Relaxed structures from a DFT study of AlCl3 adsorbed on bare monoclinic ZrO2(-111)

They can include metastable forms and reference structures, such as a clean host or a free molecule. Learned potentials proposed many of the starting structures, and made any amorphous part.

A slab (AlCl3O72Zr36), relaxed in r2SCAN+rVV10 with the first 36 atoms held:
112
Lattice="11.9703 0 0 -4.9808 11.1149 0 0 0 30" pbc="T T F"
O 8.003 3.232 5
O 2.352 6.937 5
O -3.298 10.642 5
O 10.682 0.442 5.446
O 5.032 4.147 5.446
O -0.619 7.852 5.446
O 4.436 0.532 5.537
O -1.214 4.237 5.537
O 5.106 7.942 5.537
O 8.232 0.659 5.926
Zr 9.528 2.347 5.899
O 2.582 4.364 5.926
Zr 3.877 6.052 5.899
O -3.069 8.069 5.926
Zr -1.773 9.757 5.899
O 1.8 2.027 6.142
O 8.12 5.732 6.142
O 2.47 9.437 6.142
Zr 3.832 2.599 6.155
Zr -1.819 6.304 6.155
Zr 4.501 10.009 6.155
Zr 6.307 0.128 6.431
Zr 0.589 0.353 6.428
Zr 0.657 3.833 6.431
Zr 6.909 4.058 6.428
Zr 6.976 7.538 6.431
Zr 1.258 7.763 6.428
O 5.876 2.143 6.948
O 0.226 5.848 6.948
O 6.546 9.553 6.948
O -0.562 2.257 7.149
O 5.758 5.962 7.149
O 0.108 9.667 7.149
O 8.593 3.098 7.498
O 2.943 6.803 7.498
O -2.708 10.508 7.498
O 3.765 2.951 8.125
O -1.875 6.64 8.139
O 4.442 10.388 8.143
O 6.698 0.199 8.513
O 1.032 3.92 8.506
O 7.367 7.611 8.514
O 0.245 0.311 8.735
O 6.562 4.006 8.732
O 0.926 7.722 8.737
Zr -0.11 5.769 9.048
Zr 6.198 9.487 9.048
Zr 5.561 2.063 9.061
O 4.264 0.466 9.23
O 4.923 7.884 9.18
Zr -0.277 2.3 9.302
O -1.403 4.178 9.259
Zr 6.049 5.987 9.286
Zr 0.402 9.7 9.291
Zr 8.598 3.56 9.538
Zr 2.976 7.33 9.509
Zr -2.678 11.005 9.491
O 9.763 1.72 9.619
O 4.089 5.443 9.591
O -1.573 9.125 9.563
Zr 2.804 3.849 9.728
Zr -2.851 7.536 9.744
Zr 8.445 0.149 9.802
O 1.783 1.885 10.073
O 8.12 5.553 10.095
O 2.467 9.326 10.106
O 7.312 1.974 10.277
O 1.648 5.686 10.291
O -3.999 9.398 10.278
O 4.518 2.974 10.606
O -1.05 6.685 10.667
O 5.222 10.329 10.672
O -0.201 2.844 11.334
O 6.079 6.526 11.292
O 0.371 10.069 11.323
O 3.26 7.333 11.631
O -2.385 11.059 11.638
O 8.938 3.548 11.786
O -3.188 7.475 11.822
O 8.165 0.103 11.947
O 2.464 3.748 11.857
Zr 1.499 1.784 12.284
O 6.488 3.882 12.446
Zr 7.739 5.538 12.355
Zr 2.071 5.779 12.363
Zr 2.105 9.25 12.391
Zr -3.611 9.461 12.355
O 5.668 1.492 12.526
O 0.251 0.146 12.589
Zr 7.631 2.056 12.607
Zr 4.503 3.288 12.592
Zr -1.121 7.082 12.633
O 0.934 7.57 12.735
Zr 5.214 10.604 12.675
O 6.457 8.894 12.848
Zr -1.19 3.728 12.852
O 0.146 5.239 12.892
Zr 5.127 7.217 12.907
Zr -0.514 10.965 12.892
O 3.918 5.368 13.248
O -2.313 5.54 13.264
O -1.743 9.065 13.258
O 9.864 1.542 13.398
O 3.301 1.738 13.358
O 3.987 9.079 13.353
O 6.661 6.327 13.791
O 1.031 10.14 13.794
O 0.335 2.502 13.862
Al 11.021 1.7 14.758
Cl 7.269 2.257 15.001
Cl 6.174 10.884 15.62
Cl 10.347 3.517 15.712
